Relaxed structures: Fm-3m SrO(100) on Fm-3m PbTe(100)

8 cells of SrO(100) on 5 of PbTe(100), with [010] along [01-3]; the film is strained by −0.1% and −0.1% in the plane and +0.3% along its normal. The learned potential PET-MAD placed the film on the substrate, for up to three pairs of terminations. DFT then relaxed up to 6 Å on each side of the interface, with the rest of the substrate held and the rest of the film rigid, and the same atoms of each slab alone.

The strained slab of Fm-3m SrO(100) alone (56 O and 56 Sr atoms), relaxed in r2SCAN+rVV10:
112
Lattice="4.6017 9.2034 0 -9.2034 4.6017 0 0 0 28.8" pbc="T T F"
Sr -3.457 2.239 6.702
Sr -0.006 3.389 6.702
Sr -8.059 4.539 6.702
Sr -4.607 5.69 6.702
Sr -1.156 6.84 6.702
Sr 2.295 7.991 6.702
Sr -5.758 9.141 6.702
Sr -2.307 10.291 6.702
O -1.156 1.087 6.761
O -5.758 3.387 6.761
O -2.307 4.538 6.761
O 1.145 5.688 6.761
O -6.908 6.839 6.761
O -3.457 7.989 6.761
O -0.006 9.14 6.761
O -4.607 11.44 6.761
Sr -1.156 1.088 9.248
O -3.457 2.239 9.223
Sr -5.758 3.389 9.248
O -0.006 3.389 9.223
O -8.059 4.54 9.223
Sr -2.307 4.54 9.248
O -4.607 5.69 9.223
Sr 1.145 5.69 9.248
Sr -6.908 6.84 9.248
O -1.156 6.84 9.223
Sr -3.457 7.991 9.248
O 2.295 7.991 9.223
O -5.758 9.141 9.223
Sr -0.006 9.141 9.248
O -2.306 10.292 9.223
Sr -4.607 11.442 9.248
O -1.155 1.089 11.819
Sr -3.456 2.239 11.819
O -5.757 3.39 11.819
Sr -0.005 3.39 11.819
Sr -8.058 4.54 11.819
O -2.306 4.54 11.819
Sr -4.607 5.691 11.819
O 1.145 5.691 11.819
O -6.907 6.841 11.819
Sr -1.155 6.841 11.819
O -3.456 7.991 11.819
Sr 2.296 7.991 11.819
Sr -5.757 9.142 11.819
O -0.005 9.142 11.819
Sr -2.306 10.292 11.819
O -4.607 11.443 11.819
Sr -1.155 1.089 14.4
O -3.456 2.239 14.4
Sr -5.757 3.39 14.4
O -0.005 3.39 14.4
O -8.058 4.54 14.4
Sr -2.306 4.54 14.4
O -4.607 5.691 14.4
Sr 1.145 5.691 14.4
Sr -6.907 6.841 14.4
O -1.155 6.841 14.4
Sr -3.456 7.991 14.4
O 2.296 7.991 14.4
O -5.757 9.142 14.4
Sr -0.005 9.142 14.4
O -2.306 10.292 14.4
Sr -4.607 11.443 14.4
O -1.155 1.089 16.982
Sr -3.456 2.239 16.982
O -5.757 3.39 16.982
Sr -0.005 3.39 16.982
Sr -8.058 4.54 16.982
O -2.306 4.54 16.982
Sr -4.607 5.691 16.982
O 1.145 5.691 16.982
O -6.907 6.841 16.982
Sr -1.155 6.841 16.982
O -3.456 7.991 16.982
Sr 2.296 7.991 16.982
Sr -5.757 9.142 16.982
O -0.005 9.142 16.982
Sr -2.306 10.292 16.982
O -4.607 11.443 16.982
Sr -1.155 1.09 19.563
O -3.458 2.24 19.562
Sr -5.757 3.391 19.563
O -0.007 3.39 19.562
O -8.06 4.54 19.562
Sr -2.306 4.541 19.563
O -4.609 5.691 19.562
Sr 1.146 5.692 19.563
Sr -6.907 6.842 19.563
O -1.158 6.841 19.562
Sr -3.456 7.993 19.563
O 2.294 7.992 19.562
O -5.759 9.142 19.562
Sr -0.005 9.143 19.563
O -2.308 10.293 19.562
Sr -4.606 11.444 19.563
O -1.156 1.083 22.044
O -5.758 3.384 22.044
O -2.307 4.535 22.044
O 1.144 5.685 22.044
O -6.909 6.835 22.044
O -3.457 7.986 22.044
O -0.006 9.136 22.044
O -4.608 11.437 22.044
Sr -3.457 2.238 22.114
Sr -0.006 3.389 22.114
Sr -8.059 4.539 22.114
Sr -4.608 5.689 22.114
Sr -1.156 6.84 22.114
Sr 2.295 7.99 22.114
Sr -5.758 9.141 22.114
Sr -2.307 10.291 22.114
